Relaxed point defects in SrIn2O4 (Pnma)

Each is one defect in a periodic cell, named by the atoms that it adds and removes. Nearby atoms may have rearranged, and its site needn't be the most stable one. Unless it was free, the lattice is the bulk crystal's, which may come from another functional.

Zr in place of one In atom (In23O48Sr12Zr, charge +1), relaxed in r2SCAN:
84
Lattice="0 -9.8275 0 -9.8514 0 0 0 0 -11.5309" pbc="T T T"
O -8.655 -7.438 -11.32
O -8.65 -4.097 -11.286
O -8.654 -0.755 -11.32
O -5.727 -7.371 -10.673
O -5.725 -4.097 -10.674
O -5.727 -0.822 -10.673
In -0.802 -7.363 -10.29
In -0.789 -4.096 -10.304
In -0.802 -0.829 -10.291
In -4.246 -9.011 -10.248
In -4.24 -5.729 -10.248
In -4.24 -2.462 -10.247
Sr -7.438 -5.734 -9.761
Sr -7.439 -2.459 -9.76
Sr -7.416 -9.01 -9.719
O -2.884 -7.376 -9.629
O -2.873 -4.096 -9.624
O -2.883 -0.816 -9.629
O -0.221 -9.01 -9.043
O -0.197 -5.734 -9.034
O -0.197 -2.458 -9.035
O -5.137 -9.01 -8.271
O -5.137 -5.734 -8.274
O -5.137 -2.458 -8.274
O -7.809 -7.374 -7.681
O -7.807 -4.096 -7.681
O -7.809 -0.817 -7.681
Sr -2.521 -9.009 -7.528
Sr -2.517 -5.732 -7.526
Sr -2.517 -2.461 -7.526
In -9.167 -9.01 -7.048
In -5.713 -7.369 -6.991
In -9.156 -5.733 -7.044
In -5.715 -4.096 -6.991
In -9.157 -2.457 -7.044
In -5.714 -0.823 -6.991
O -0.79 -7.372 -6.641
O -0.783 -4.096 -6.625
O -0.791 -0.819 -6.641
O -3.725 -7.369 -6
O -3.722 -4.096 -6
O -3.725 -0.822 -6
O -6.114 -9.011 -5.529
O -6.116 -5.732 -5.527
O -6.115 -2.46 -5.527
O -9.064 -9.01 -4.898
O -9.067 -5.747 -4.888
O -9.067 -2.445 -4.889
In -4.125 -9.01 -4.545
In -0.699 -7.374 -4.5
In -4.127 -5.732 -4.539
In -0.695 -4.097 -4.485
In -4.127 -2.459 -4.538
In -0.699 -0.817 -4.5
Sr -7.314 -7.365 -4.041
Sr -7.331 -4.096 -4.014
Sr -7.314 -0.827 -4.04
O -2.036 -9.01 -3.835
O -2.033 -5.744 -3.826
O -2.033 -2.449 -3.826
O -4.724 -7.377 -3.256
O -4.708 -4.096 -3.254
O -4.723 -0.814 -3.256
O -9.624 -7.445 -2.479
O -9.633 -4.097 -2.51
O -9.625 -0.749 -2.478
O -7.022 -9.01 -1.879
O -6.98 -5.745 -1.923
O -6.98 -2.448 -1.923
Sr -2.432 -7.367 -1.767
Sr -2.407 -4.096 -1.757
Sr -2.432 -0.826 -1.767
In -5.607 -7.36 -1.278
In -5.614 -4.097 -1.283
In -5.608 -0.832 -1.278
Zr -9.05 -9.011 -1.23
In -9.046 -5.717 -1.226
In -9.046 -2.476 -1.226
O -4.141 -9.01 -0.864
O -4.128 -5.73 -0.859
O -4.129 -2.462 -0.859
O -1.134 -9.01 -0.294
O -1.162 -5.753 -0.252
O -1.162 -2.44 -0.253

Zr in place of one In atom (In23O48Sr12Zr, charge +1), loosely relaxed in HSE06:
84
Lattice="0 -9.8275 0 -9.8514 0 0 0 0 -11.5309" pbc="T T T"
O -8.665 -7.446 -11.322
O -8.662 -4.096 -11.289
O -8.665 -0.746 -11.322
O -5.727 -7.373 -10.682
O -5.724 -4.096 -10.682
O -5.727 -0.82 -10.682
In -0.807 -7.363 -10.291
In -0.793 -4.096 -10.302
In -0.807 -0.829 -10.291
In -4.251 -9.01 -10.25
In -4.248 -5.732 -10.246
In -4.248 -2.46 -10.246
Sr -7.443 -5.738 -9.767
Sr -7.445 -2.454 -9.767
Sr -7.417 -9.01 -9.713
O -2.889 -7.375 -9.64
O -2.882 -4.096 -9.634
O -2.889 -0.817 -9.64
O -0.232 -9.009 -9.045
O -0.21 -5.735 -9.035
O -0.21 -2.457 -9.035
O -5.147 -9.01 -8.273
O -5.15 -5.733 -8.275
O -5.15 -2.459 -8.274
O -7.817 -7.373 -7.671
O -7.816 -4.095 -7.675
O -7.817 -0.819 -7.671
Sr -2.526 -9.01 -7.528
Sr -2.521 -5.733 -7.523
Sr -2.521 -2.46 -7.523
In -9.175 -9.01 -7.051
In -5.717 -7.37 -6.992
In -9.167 -5.733 -7.046
In -5.722 -4.096 -6.99
In -9.167 -2.458 -7.046
In -5.717 -0.822 -6.992
O -0.792 -7.373 -6.628
O -0.786 -4.096 -6.615
O -0.792 -0.819 -6.628
O -3.735 -7.371 -6.002
O -3.735 -4.096 -6.002
O -3.735 -0.821 -6.002
O -6.103 -9.01 -5.527
O -6.104 -5.733 -5.524
O -6.104 -2.459 -5.524
O -9.064 -9.01 -4.906
O -9.065 -5.749 -4.897
O -9.065 -2.444 -4.897
In -4.121 -9.01 -4.543
In -0.688 -7.375 -4.491
In -4.12 -5.734 -4.538
In -0.683 -4.096 -4.48
In -4.121 -2.459 -4.538
In -0.688 -0.818 -4.49
Sr -7.312 -7.367 -4.041
Sr -7.329 -4.096 -4.017
Sr -7.312 -0.825 -4.041
O -2.028 -9.01 -3.845
O -2.024 -5.744 -3.835
O -2.023 -2.449 -3.835
O -4.713 -7.376 -3.257
O -4.697 -4.096 -3.256
O -4.713 -0.816 -3.257
O -9.61 -7.452 -2.47
O -9.619 -4.096 -2.506
O -9.611 -0.742 -2.469
O -7.029 -9.01 -1.867
O -6.971 -5.744 -1.912
O -6.971 -2.449 -1.913
Sr -2.427 -7.367 -1.767
Sr -2.405 -4.096 -1.755
Sr -2.427 -0.826 -1.767
In -5.603 -7.364 -1.282
In -5.604 -4.096 -1.286
In -5.602 -0.828 -1.283
Zr -9.049 -9.01 -1.228
In -9.04 -5.721 -1.227
In -9.04 -2.473 -1.227
O -4.139 -9.009 -0.859
O -4.13 -5.734 -0.853
O -4.131 -2.458 -0.853
O -1.118 -9.01 -0.302
O -1.149 -5.753 -0.255
O -1.149 -2.441 -0.254

Zr in place of one In atom (In23O48Sr12Zr, atomic moments summing to 0.7 μB), loosely relaxed in HSE06:
84
Lattice="0 -9.8275 0 -9.8514 0 0 0 0 -11.5309" pbc="T T T"
O -8.663 -7.441 -11.314
O -8.658 -4.096 -11.279
O -8.662 -0.751 -11.316
O -5.732 -7.37 -10.681
O -5.726 -4.095 -10.683
O -5.731 -0.821 -10.681
In -0.808 -7.363 -10.29
In -0.792 -4.097 -10.302
In -0.809 -0.83 -10.291
In -4.252 -9.01 -10.244
In -4.244 -5.73 -10.243
In -4.243 -2.463 -10.243
Sr -7.44 -5.732 -9.76
Sr -7.442 -2.459 -9.761
Sr -7.419 -9.01 -9.716
O -2.887 -7.379 -9.632
O -2.875 -4.098 -9.626
O -2.888 -0.817 -9.632
O -0.232 -9.011 -9.045
O -0.205 -5.737 -9.036
O -0.204 -2.457 -9.036
O -5.148 -9.01 -8.272
O -5.148 -5.734 -8.275
O -5.148 -2.458 -8.275
O -7.812 -7.375 -7.679
O -7.811 -4.096 -7.676
O -7.812 -0.819 -7.679
Sr -2.526 -9.01 -7.528
Sr -2.52 -5.732 -7.525
Sr -2.52 -2.46 -7.525
In -9.173 -9.01 -7.054
In -5.718 -7.369 -6.994
In -9.161 -5.735 -7.049
In -5.718 -4.096 -6.994
In -9.162 -2.457 -7.048
In -5.718 -0.824 -6.994
O -0.794 -7.373 -6.631
O -0.785 -4.096 -6.615
O -0.794 -0.82 -6.63
O -3.734 -7.37 -6.007
O -3.73 -4.095 -6.006
O -3.734 -0.822 -6.007
O -6.104 -9.01 -5.522
O -6.105 -5.732 -5.521
O -6.105 -2.461 -5.521
O -9.06 -9.01 -4.907
O -9.065 -5.75 -4.896
O -9.064 -2.443 -4.896
In -4.119 -9.01 -4.544
In -0.693 -7.377 -4.495
In -4.121 -5.734 -4.537
In -0.69 -4.097 -4.479
In -4.121 -2.459 -4.537
In -0.693 -0.817 -4.494
Sr -7.309 -7.365 -4.045
Sr -7.327 -4.097 -4.018
Sr -7.308 -0.828 -4.045
O -2.032 -9.01 -3.834
O -2.027 -5.747 -3.825
O -2.027 -2.446 -3.825
O -4.716 -7.378 -3.256
O -4.695 -4.096 -3.254
O -4.715 -0.814 -3.256
O -9.611 -7.45 -2.473
O -9.621 -4.096 -2.511
O -9.613 -0.74 -2.472
O -7.029 -9.008 -1.876
O -6.977 -5.743 -1.924
O -6.977 -2.446 -1.925
Sr -2.432 -7.366 -1.765
Sr -2.405 -4.097 -1.755
Sr -2.432 -0.827 -1.765
In -5.607 -7.358 -1.281
In -5.61 -4.095 -1.288
In -5.607 -0.833 -1.282
Zr -9.05 -9.009 -1.223
In -9.04 -5.715 -1.227
In -9.039 -2.477 -1.228
O -4.142 -9.01 -0.856
O -4.127 -5.733 -0.851
O -4.127 -2.461 -0.851
O -1.128 -9.009 -0.305
O -1.15 -5.754 -0.261
O -1.15 -2.439 -0.261

Cl in place of one O atom (ClIn24O47Sr12, charge +1), relaxed in r2SCAN:
84
Lattice="0 -9.8275 0 -9.8514 0 0 0 0 -11.5309" pbc="T T T"
O -8.663 -7.372 -11.31
O -8.654 -4.095 -11.275
O -8.664 -0.817 -11.31
O -5.643 -7.422 -10.72
O -5.643 -0.769 -10.72
In -3.975 -9.009 -10.562
O -5.713 -4.096 -10.65
In -0.78 -7.358 -10.307
In -0.799 -4.095 -10.296
In -0.781 -0.831 -10.307
In -4.241 -5.739 -10.241
In -4.241 -2.452 -10.24
Sr -7.485 -9.008 -9.905
Sr -7.432 -5.741 -9.771
Sr -7.433 -2.449 -9.77
O -2.862 -7.381 -9.632
O -2.899 -4.095 -9.588
O -2.863 -0.808 -9.631
O -0.189 -9.008 -9.031
O -0.216 -5.731 -9.022
O -0.215 -2.457 -9.023
Cl -5.119 -9.008 -8.337
O -5.178 -5.754 -8.246
O -5.176 -2.437 -8.244
O -7.804 -7.355 -7.676
O -7.811 -4.094 -7.692
O -7.803 -0.832 -7.677
Sr -2.401 -9.007 -7.498
Sr -2.538 -5.735 -7.519
Sr -2.539 -2.454 -7.519
In -9.182 -5.716 -7.051
In -9.182 -2.47 -7.051
In -9.12 -9.008 -7.048
In -5.733 -4.096 -6.984
In -5.832 -7.222 -6.791
In -5.832 -0.967 -6.791
O -0.783 -7.37 -6.637
O -0.814 -4.094 -6.626
O -0.784 -0.818 -6.638
O -3.779 -7.36 -6.004
O -3.749 -4.095 -6.004
O -3.779 -0.828 -6.004
O -6.165 -9.009 -5.507
O -6.151 -5.659 -5.431
O -6.15 -2.532 -5.431
O -9.061 -9.008 -4.903
O -9.067 -5.735 -4.908
O -9.067 -2.454 -4.909
In -4.142 -9.009 -4.537
In -0.688 -7.369 -4.499
In -4.12 -5.711 -4.509
In -0.692 -4.095 -4.483
In -4.118 -2.477 -4.509
In -0.688 -0.819 -4.5
O -2.044 -9.009 -3.877
Sr -7.378 -7.367 -3.935
O -2.036 -5.734 -3.851
Sr -7.366 -4.094 -3.949
O -2.035 -2.455 -3.851
Sr -7.378 -0.822 -3.935
O -4.742 -7.358 -3.291
O -4.743 -0.832 -3.291
O -4.67 -4.094 -3.218
O -9.644 -7.366 -2.508
O -9.642 -4.095 -2.503
O -9.645 -0.823 -2.509
O -6.98 -9.01 -1.907
O -6.972 -5.721 -1.903
O -6.973 -2.469 -1.903
Sr -2.382 -7.341 -1.813
Sr -2.382 -0.849 -1.813
Sr -2.401 -4.095 -1.744
In -5.614 -7.352 -1.319
In -5.6 -4.095 -1.265
In -5.613 -0.84 -1.318
In -9.086 -9.009 -1.243
In -9.06 -5.721 -1.215
In -9.06 -2.468 -1.215
O -4.096 -9.009 -1.075
O -4.12 -5.736 -0.857
O -4.12 -2.454 -0.856
O -1.251 -9.009 -0.224
O -1.191 -5.731 -0.236
O -1.19 -2.459 -0.235

Cl in place of one O atom (ClIn24O47Sr12, charge +1), relaxed in HSE06:
84
Lattice="0 -9.8275 0 -9.8514 0 0 0 0 -11.5309" pbc="T T T"
O -8.672 -7.372 -11.306
O -8.664 -4.095 -11.271
O -8.672 -0.816 -11.306
O -5.643 -7.418 -10.724
O -5.714 -4.094 -10.661
O -5.644 -0.772 -10.724
In -3.981 -9.009 -10.558
In -0.785 -7.358 -10.307
In -0.806 -4.094 -10.296
In -0.785 -0.831 -10.307
In -4.249 -5.736 -10.242
In -4.249 -2.452 -10.242
Sr -7.486 -9.008 -9.914
Sr -7.434 -5.736 -9.766
Sr -7.436 -2.454 -9.766
O -2.871 -7.379 -9.646
O -2.909 -4.094 -9.597
O -2.871 -0.809 -9.645
O -0.197 -9.008 -9.033
O -0.227 -5.731 -9.023
O -0.227 -2.457 -9.023
Cl -5.125 -9.009 -8.341
O -5.186 -5.751 -8.245
O -5.185 -2.439 -8.245
O -7.811 -7.355 -7.663
O -7.822 -4.094 -7.676
O -7.811 -0.835 -7.663
Sr -2.399 -9.009 -7.497
Sr -2.542 -5.734 -7.516
Sr -2.543 -2.456 -7.515
In -9.125 -9.008 -7.053
In -9.194 -5.72 -7.052
In -9.194 -2.47 -7.051
In -5.739 -4.095 -6.989
In -5.839 -7.218 -6.792
In -5.838 -0.971 -6.792
O -0.788 -7.372 -6.63
O -0.815 -4.095 -6.616
O -0.787 -0.818 -6.629
O -3.792 -7.361 -6.009
O -3.764 -4.095 -6.006
O -3.791 -0.829 -6.008
O -6.155 -9.008 -5.508
O -6.141 -5.659 -5.429
O -6.141 -2.53 -5.429
O -9.062 -9.009 -4.914
O -9.069 -5.736 -4.914
O -9.068 -2.453 -4.914
In -4.14 -9.009 -4.54
In -0.68 -7.371 -4.497
In -4.109 -5.713 -4.51
In -0.684 -4.095 -4.478
In -4.109 -2.477 -4.511
In -0.68 -0.818 -4.496
O -2.039 -9.008 -3.89
Sr -7.381 -7.372 -3.937
O -2.026 -5.736 -3.857
Sr -7.37 -4.094 -3.95
O -2.026 -2.455 -3.857
Sr -7.38 -0.817 -3.936
O -4.732 -7.358 -3.292
O -4.732 -0.833 -3.292
O -4.662 -4.095 -3.224
O -9.632 -7.366 -2.508
O -9.63 -4.095 -2.5
O -9.632 -0.824 -2.507
O -6.972 -9.008 -1.897
O -6.964 -5.724 -1.897
O -6.964 -2.465 -1.895
Sr -2.375 -7.344 -1.81
Sr -2.375 -0.846 -1.81
Sr -2.398 -4.095 -1.738
In -5.603 -7.35 -1.318
In -5.593 -4.095 -1.27
In -5.603 -0.838 -1.318
In -9.083 -9.008 -1.244
In -9.055 -5.721 -1.214
In -9.055 -2.469 -1.213
O -4.09 -9.008 -1.064
O -4.119 -5.733 -0.853
O -4.12 -2.456 -0.853
O -1.235 -9.008 -0.227
O -1.177 -5.73 -0.237
O -1.178 -2.459 -0.237

Cl in place of one O atom (ClIn24O47Sr12, atomic moments summing to 0.7 μB), relaxed in HSE06:
84
Lattice="0 -9.8275 0 -9.8514 0 0 0 0 -11.5309" pbc="T T T"
O -8.67 -7.372 -11.301
O -8.664 -4.095 -11.271
O -8.67 -0.818 -11.301
O -5.645 -7.415 -10.726
O -5.716 -4.093 -10.661
O -5.644 -0.771 -10.727
In -3.974 -9.009 -10.558
In -0.783 -7.357 -10.305
In -0.804 -4.095 -10.295
In -0.783 -0.832 -10.305
In -4.243 -5.738 -10.237
In -4.243 -2.452 -10.237
Sr -7.483 -9.008 -9.91
Sr -7.437 -5.735 -9.767
Sr -7.437 -2.453 -9.767
O -2.864 -7.38 -9.634
O -2.901 -4.096 -9.591
O -2.864 -0.813 -9.633
O -0.198 -9.009 -9.032
O -0.226 -5.732 -9.022
O -0.226 -2.459 -9.023
Cl -5.123 -9.008 -8.34
O -5.188 -5.75 -8.246
O -5.187 -2.441 -8.245
O -7.808 -7.356 -7.674
O -7.818 -4.095 -7.685
O -7.808 -0.835 -7.674
Sr -2.405 -9.009 -7.498
Sr -2.543 -5.734 -7.518
Sr -2.543 -2.455 -7.518
In -9.125 -9.008 -7.055
In -9.19 -5.719 -7.055
In -9.19 -2.47 -7.055
In -5.741 -4.095 -6.986
In -5.839 -7.217 -6.793
In -5.839 -0.972 -6.793
O -0.79 -7.372 -6.629
O -0.818 -4.095 -6.615
O -0.79 -0.818 -6.629
O -3.79 -7.359 -6.01
O -3.761 -4.095 -6.01
O -3.79 -0.829 -6.01
O -6.158 -9.009 -5.506
O -6.143 -5.661 -5.425
O -6.142 -2.529 -5.426
O -9.059 -9.008 -4.913
O -9.066 -5.736 -4.916
O -9.065 -2.453 -4.916
In -4.143 -9.008 -4.535
In -0.684 -7.37 -4.496
In -4.115 -5.712 -4.507
In -0.687 -4.095 -4.477
In -4.115 -2.479 -4.507
In -0.684 -0.819 -4.496
Sr -7.362 -4.095 -3.952
O -2.043 -9.008 -3.881
Sr -7.376 -7.369 -3.932
O -2.032 -5.735 -3.854
O -2.032 -2.454 -3.853
Sr -7.376 -0.82 -3.932
O -4.736 -7.357 -3.292
O -4.736 -0.833 -3.292
O -4.657 -4.095 -3.217
O -9.634 -7.366 -2.509
O -9.629 -4.094 -2.504
O -9.633 -0.822 -2.509
O -6.976 -9.006 -1.903
O -6.968 -5.72 -1.9
O -6.968 -2.466 -1.9
Sr -2.376 -7.341 -1.814
Sr -2.376 -0.848 -1.813
Sr -2.399 -4.095 -1.742
In -5.607 -7.351 -1.32
In -5.594 -4.094 -1.27
In -5.607 -0.837 -1.32
In -9.081 -9.008 -1.244
In -9.055 -5.722 -1.216
In -9.055 -2.467 -1.216
O -4.091 -9.009 -1.068
O -4.116 -5.737 -0.85
O -4.116 -2.454 -0.849
O -1.24 -9.008 -0.232
O -1.179 -5.73 -0.243
O -1.179 -2.458 -0.243

Sc in place of one Sr atom (In24O48ScSr11, charge +1), loosely relaxed in r2SCAN:
84
Lattice="0 -9.8275 0 -9.8514 0 0 0 0 -11.5309" pbc="T T T"
O -8.653 -4.095 -11.293
O -8.55 -7.534 -11.125
O -8.548 -0.651 -11.122
O -5.858 -7.524 -10.67
O -5.717 -4.095 -10.669
O -5.857 -0.667 -10.67
In -4.195 -9.009 -10.254
In -0.774 -7.391 -10.274
In -0.79 -4.095 -10.298
In -0.773 -0.797 -10.274
In -4.243 -5.722 -10.224
In -4.242 -2.468 -10.225
Sc -7.221 -9.008 -9.954
Sr -7.461 -5.734 -9.748
Sr -7.462 -2.455 -9.748
O -2.92 -7.368 -9.602
O -2.879 -4.096 -9.616
O -2.92 -0.821 -9.603
O -0.335 -9.007 -8.968
O -0.225 -5.731 -9.023
O -0.228 -2.458 -9.023
O -5.451 -9.009 -8.441
O -5.173 -5.738 -8.299
O -5.172 -2.451 -8.299
O -7.82 -7.398 -7.803
O -7.819 -0.79 -7.805
O -7.822 -4.095 -7.676
Sr -2.464 -9.007 -7.498
Sr -2.511 -5.734 -7.519
Sr -2.513 -2.455 -7.52
In -9.129 -9.009 -7.091
In -5.761 -7.378 -7.026
In -9.169 -5.737 -7.045
In -5.732 -4.095 -6.996
In -9.169 -2.452 -7.047
In -5.761 -0.81 -7.025
O -0.779 -7.364 -6.617
O -0.794 -4.095 -6.622
O -0.78 -0.825 -6.618
O -3.762 -7.387 -6.055
O -3.762 -0.802 -6.055
O -3.745 -4.096 -6.015
O -6.127 -9.009 -5.559
O -6.125 -5.74 -5.543
O -6.125 -2.45 -5.544
O -9.043 -9.009 -4.92
O -9.047 -5.737 -4.899
O -9.048 -2.453 -4.899
In -4.129 -9.009 -4.563
In -4.131 -5.737 -4.555
In -4.131 -2.454 -4.554
In -0.667 -7.373 -4.475
In -0.687 -4.096 -4.482
In -0.666 -0.815 -4.476
Sr -7.323 -7.376 -4.013
Sr -7.331 -4.095 -4.013
Sr -7.322 -0.815 -4.013
O -2.03 -9.01 -3.849
O -2.041 -5.739 -3.841
O -2.04 -2.451 -3.842
O -4.698 -7.373 -3.27
O -4.697 -0.817 -3.27
O -4.698 -4.096 -3.243
O -9.607 -7.373 -2.466
O -9.638 -4.097 -2.5
O -9.607 -0.818 -2.467
O -6.959 -9.009 -1.946
O -6.967 -5.742 -1.894
O -6.966 -2.448 -1.894
Sr -2.395 -7.378 -1.759
Sr -2.399 -4.095 -1.753
Sr -2.395 -0.814 -1.76
In -5.614 -7.386 -1.3
In -5.615 -4.095 -1.274
In -5.613 -0.803 -1.3
In -9.032 -9.01 -1.192
In -9.039 -5.729 -1.219
In -9.039 -2.464 -1.222
O -4.127 -9.008 -0.858
O -4.152 -5.771 -0.814
O -4.151 -2.418 -0.814
O -1.181 -9.01 -0.228
O -1.144 -5.766 -0.228
O -1.142 -2.424 -0.228

Sc in place of one Sr atom (In24O48ScSr11, charge +1), loosely relaxed in HSE06:
84
Lattice="0 -9.8275 0 -9.8514 0 0 0 0 -11.5309" pbc="T T T"
O -8.66 -4.095 -11.296
O -8.545 -7.554 -11.107
O -8.543 -0.634 -11.104
O -5.863 -7.542 -10.677
O -5.716 -4.095 -10.677
O -5.861 -0.652 -10.677
In -4.195 -9.009 -10.251
In -0.764 -7.394 -10.276
In -0.79 -4.094 -10.298
In -0.764 -0.796 -10.276
In -4.245 -5.719 -10.224
In -4.245 -2.471 -10.223
Sc -7.205 -9.01 -9.981
Sr -7.463 -5.747 -9.749
Sr -7.463 -2.444 -9.749
O -2.929 -7.366 -9.62
O -2.884 -4.095 -9.632
O -2.929 -0.824 -9.619
O -0.349 -9.008 -8.965
O -0.241 -5.73 -9.025
O -0.241 -2.458 -9.024
O -5.449 -9.008 -8.429
O -5.18 -5.739 -8.3
O -5.18 -2.451 -8.3
O -7.827 -7.39 -7.783
O -7.827 -0.796 -7.783
O -7.832 -4.093 -7.667
Sr -2.472 -9.008 -7.495
Sr -2.519 -5.734 -7.514
Sr -2.519 -2.453 -7.514
In -9.136 -9.007 -7.098
In -9.181 -5.735 -7.051
In -9.18 -2.452 -7.05
In -5.765 -7.38 -7.022
In -5.739 -4.095 -6.997
In -5.765 -0.809 -7.022
O -0.784 -7.362 -6.613
O -0.799 -4.093 -6.615
O -0.783 -0.827 -6.612
O -3.773 -7.386 -6.053
O -3.773 -0.802 -6.053
O -3.758 -4.093 -6.013
O -6.121 -9.008 -5.552
O -6.117 -5.738 -5.539
O -6.117 -2.451 -5.539
O -9.048 -9.008 -4.928
O -9.052 -5.739 -4.907
O -9.052 -2.451 -4.906
In -4.127 -9.008 -4.563
In -4.13 -5.735 -4.552
In -4.13 -2.452 -4.552
In -0.663 -7.374 -4.475
In -0.685 -4.094 -4.484
In -0.662 -0.815 -4.475
Sr -7.323 -7.377 -4.016
Sr -7.331 -4.094 -4.024
Sr -7.323 -0.812 -4.016
O -2.021 -9.009 -3.857
O -2.035 -5.739 -3.847
O -2.035 -2.45 -3.847
O -4.691 -7.371 -3.272
O -4.691 -0.817 -3.272
O -4.69 -4.094 -3.238
O -9.591 -7.374 -2.462
O -9.629 -4.096 -2.51
O -9.591 -0.818 -2.461
O -6.949 -9.01 -1.945
O -6.963 -5.744 -1.881
O -6.963 -2.448 -1.881
Sr -2.391 -7.38 -1.754
Sr -2.401 -4.096 -1.755
Sr -2.39 -0.811 -1.754
In -5.608 -7.391 -1.301
In -5.617 -4.096 -1.276
In -5.607 -0.801 -1.3
In -9.02 -9.009 -1.183
In -9.036 -5.722 -1.232
In -9.036 -2.472 -1.233
O -4.124 -9.009 -0.853
O -4.158 -5.776 -0.81
O -4.157 -2.417 -0.809
O -1.167 -9.01 -0.231
O -1.123 -5.768 -0.236
O -1.123 -2.424 -0.236

Sc in place of one Sr atom (In24O48ScSr11, atomic moments summing to 0.7 μB), loosely relaxed in HSE06:
84
Lattice="0 -9.8275 0 -9.8514 0 0 0 0 -11.5309" pbc="T T T"
O -8.662 -4.096 -11.29
O -8.545 -7.558 -11.095
O -8.545 -0.635 -11.095
O -5.864 -7.539 -10.677
O -5.716 -4.095 -10.675
O -5.863 -0.651 -10.678
In -4.191 -9.01 -10.252
In -0.766 -7.396 -10.273
In -0.792 -4.096 -10.296
In -0.766 -0.796 -10.273
In -4.239 -5.72 -10.224
In -4.238 -2.473 -10.224
Sc -7.204 -9.009 -9.967
Sr -7.461 -5.747 -9.753
Sr -7.461 -2.443 -9.754
O -2.924 -7.37 -9.605
O -2.88 -4.097 -9.615
O -2.925 -0.824 -9.607
O -0.349 -9.009 -8.962
O -0.24 -5.732 -9.021
O -0.239 -2.46 -9.021
O -5.451 -9.009 -8.434
O -5.181 -5.738 -8.303
O -5.182 -2.452 -8.303
O -7.822 -7.394 -7.795
O -7.823 -0.795 -7.795
O -7.828 -4.095 -7.677
Sr -2.47 -9.007 -7.492
Sr -2.518 -5.734 -7.513
Sr -2.518 -2.453 -7.512
In -9.131 -9.008 -7.1
In -9.176 -5.737 -7.05
In -9.175 -2.451 -7.05
In -5.765 -7.379 -7.027
In -5.738 -4.095 -6.999
In -5.765 -0.81 -7.026
O -0.786 -7.362 -6.61
O -0.8 -4.094 -6.614
O -0.786 -0.828 -6.61
O -3.774 -7.384 -6.06
O -3.774 -0.802 -6.06
O -3.759 -4.093 -6.019
O -6.121 -9.008 -5.554
O -6.117 -5.739 -5.536
O -6.117 -2.451 -5.536
O -9.044 -9.007 -4.932
O -9.05 -5.737 -4.908
O -9.049 -2.452 -4.908
In -4.127 -9.008 -4.563
In -0.665 -7.374 -4.473
In -4.13 -5.735 -4.549
In -0.688 -4.094 -4.482
In -4.13 -2.452 -4.549
In -0.664 -0.814 -4.473
Sr -7.325 -7.376 -4.018
Sr -7.333 -4.094 -4.024
Sr -7.324 -0.812 -4.018
O -2.027 -9.007 -3.853
O -2.038 -5.738 -3.841
O -2.038 -2.449 -3.841
O -4.693 -7.373 -3.271
O -4.693 -0.816 -3.271
O -4.692 -4.094 -3.239
O -9.594 -7.375 -2.464
O -9.63 -4.094 -2.51
O -9.594 -0.814 -2.464
O -6.953 -9.007 -1.953
O -6.965 -5.742 -1.893
O -6.966 -2.444 -1.893
Sr -2.392 -7.381 -1.755
Sr -2.402 -4.095 -1.755
Sr -2.392 -0.811 -1.755
In -5.613 -7.389 -1.3
In -5.619 -4.095 -1.275
In -5.612 -0.801 -1.3
In -9.018 -9.009 -1.183
In -9.035 -5.722 -1.234
In -9.035 -2.468 -1.234
O -4.123 -9.01 -0.854
O -4.154 -5.777 -0.808
O -4.153 -2.418 -0.808
O -1.166 -9.009 -0.235
O -1.126 -5.768 -0.238
O -1.125 -2.424 -0.238
